Relaxed surfaces of Tm4N3Se (R-3m)

Miller indices refer to the conventional cell with roughly a = 3.5 Å, c = 35.5 Å. A slab's termination, or an adsorbate's site, needn't be the most stable one. Unless it was free, the lattice is the bulk crystal's, which may come from another functional.

A (01-18) slab (15 N, 5 Se and 20 Tm atoms), relaxed in r2SCAN:
40
Lattice="3.4842 0 0 0 14.3412 0 0 0 25.8544" pbc="T T F"
Se 1.742 5.567 7.438
Tm 0 3.227 7.699
N 1.742 1.77 7.945
Tm 0 7.771 8.136
Tm 0 14.202 8.101
N 1.742 9.246 8.186
Tm 0 10.982 8.239
N 1.742 12.64 8.155
Tm 1.742 1.585 10.248
Se 0 3.823 10.304
N 0 0.035 10.379
N 0 7.509 10.412
N 0 10.94 10.499
Tm 1.742 12.618 10.51
Tm 1.742 6.002 10.558
Tm 1.742 9.301 10.56
Tm 0 14.229 12.773
Se 1.742 2.092 12.927
N 1.742 5.838 12.901
Tm 0 7.594 12.948
N 1.742 9.262 12.927
Tm 0 10.931 12.907
N 1.742 12.686 12.953
Tm 0 4.296 13.082
Tm 1.742 5.906 15.344
Tm 1.742 9.223 15.294
Tm 1.742 12.523 15.296
N 0 7.585 15.355
N 0 11.015 15.442
N 0 4.148 15.475
Se 0 0.36 15.55
Tm 1.742 2.598 15.606
Tm 0 7.543 17.616
N 1.742 5.885 17.699
N 1.742 9.278 17.668
Tm 0 10.754 17.718
Tm 0 4.322 17.753
N 1.742 2.414 17.909
Tm 0 0.956 18.155
Se 1.742 12.958 18.416

A (0 1 -1 11) slab (30 N, 10 Se and 40 Tm atoms), relaxed in r2SCAN with the first 30 atoms held:
80
Lattice="6.9685 0 0 1.7421 16.2276 0 0 0 26.3369" pbc="T T F"
Tm 1.742 3.469 11.117
Tm 5.226 3.469 11.117
N 3.484 5.247 11.399
N 6.968 5.247 11.399
Tm 1.742 6.773 11.446
Tm 5.226 6.773 11.446
Se 3.484 8.912 12.065
Se 6.968 8.912 12.065
Tm 1.742 11.05 12.683
Tm 5.226 11.05 12.683
N 3.484 12.577 12.731
N 6.968 12.577 12.731
Tm 1.742 14.355 13.013
Tm 5.226 14.355 13.013
N 3.484 15.997 13.168
N 6.968 15.997 13.168
Tm 3.484 1.412 13.324
Tm 6.968 1.412 13.324
N 1.742 3.189 13.606
N 5.226 3.189 13.606
Tm 3.484 4.716 13.654
Tm 6.968 4.716 13.654
Se 1.742 6.854 14.272
Se 5.226 6.854 14.272
Tm 3.484 8.993 14.89
Tm 6.968 8.993 14.89
N 1.742 10.519 14.938
N 5.226 10.519 14.938
Tm 3.484 12.297 15.22
Tm 6.968 12.297 15.22
Se 6.969 13.423 7.251
Tm 1.677 15.29 8.263
Tm 5.292 15.289 8.263
N 1.743 0.48 8.424
N 5.226 0.512 8.522
Tm 3.48 2.195 8.716
Tm 6.973 2.196 8.716
N 1.742 3.862 8.864
N 5.226 3.86 8.857
Tm 3.485 5.428 9.07
Tm 6.967 5.432 9.07
N 1.738 7.309 9.256
N 5.23 7.308 9.26
Tm 3.484 8.796 9.34
Tm 6.969 8.808 9.337
Se 1.766 11.035 9.554
Se 5.204 11.036 9.551
Tm 6.968 13.082 10.324
Tm 3.484 13.067 10.479
N 1.746 14.624 10.471
N 5.223 14.624 10.47
Tm 1.742 0.149 10.804
Tm 5.227 0.167 10.842
N 3.48 1.806 10.952
N 6.973 1.806 10.952
N 1.738 13.96 15.385
N 5.23 13.96 15.385
Tm 3.484 15.599 15.495
Tm 6.968 15.617 15.533
N 3.488 1.142 15.867
N 6.965 1.142 15.866
Tm 5.226 2.699 15.858
Tm 1.742 2.685 16.012
Se 3.507 4.73 16.786
Se 6.945 4.731 16.783
Tm 1.742 6.958 17
Tm 5.227 6.971 16.997
N 3.48 8.458 17.077
N 6.972 8.457 17.081
Tm 1.743 10.334 17.267
Tm 5.225 10.338 17.267
N 3.485 11.906 17.48
N 6.968 11.904 17.473
Tm 1.738 13.57 17.621
Tm 5.23 13.571 17.621
N 3.484 15.255 17.815
N 6.968 15.286 17.913
Tm 0.065 0.477 18.073
Tm 3.418 0.477 18.073
Se 1.741 2.343 19.086

A (01-15) slab (24 N, 8 Se and 32 Tm atoms), relaxed in r2SCAN:
64
Lattice="6.9685 0 0 1.7421 12.8924 0 0 0 26.4136" pbc="T T F"
Se 5.228 2.122 5.962
Tm 3.592 0.901 7.7
Tm 6.862 0.899 7.7
N 3.485 12.557 8.317
N 6.969 12.523 8.453
Tm 1.744 10.837 8.943
Tm 5.224 10.837 8.943
N 3.484 9.334 9.293
N 6.968 9.335 9.29
Tm 1.741 7.765 9.646
Tm 5.226 7.766 9.644
N 3.483 6.068 9.932
N 6.971 6.067 9.932
Se 3.484 2.391 10.017
Se 6.969 2.391 10.015
Tm 5.226 4.649 10.161
Tm 1.742 4.655 10.183
Tm 1.742 0.149 10.608
Tm 5.227 0.144 10.683
N 1.746 11.535 11.134
N 5.222 11.536 11.134
Tm 3.485 9.832 11.565
Tm 6.968 9.826 11.568
N 1.741 8.175 11.866
N 5.226 8.174 11.865
Tm 3.487 6.571 12.228
Tm 6.966 6.571 12.229
N 1.742 4.79 12.463
N 5.226 4.789 12.457
Tm 3.489 3.319 12.909
Tm 6.964 3.319 12.908
Se 1.742 1.145 13.174
Se 5.226 1.154 13.239
Tm 1.747 11.872 13.506
Tm 5.222 11.872 13.505
N 3.485 10.403 13.957
N 6.969 10.402 13.95
Tm 1.744 8.62 14.185
Tm 5.224 8.621 14.185
N 3.484 7.018 14.549
N 6.97 7.017 14.548
Tm 1.742 5.366 14.845
Tm 5.226 5.359 14.849
N 3.489 3.656 15.28
N 6.965 3.656 15.28
Tm 1.742 2.155 15.73
Tm 5.227 2.15 15.806
Tm 6.969 10.537 16.23
Tm 3.484 10.542 16.252
Se 1.741 12.8 16.399
Se 5.226 12.801 16.396
N 1.74 9.125 16.482
N 5.228 9.124 16.482
Tm 3.485 7.426 16.77
Tm 6.969 7.426 16.767
N 1.742 5.857 17.124
N 5.226 5.858 17.121
Tm 3.486 4.354 17.47
Tm 6.967 4.354 17.47
N 1.742 2.669 17.961
N 5.226 2.635 18.096
Tm 3.377 1.398 18.713
Tm 7.075 1.4 18.714
Se 1.74 0.177 20.452
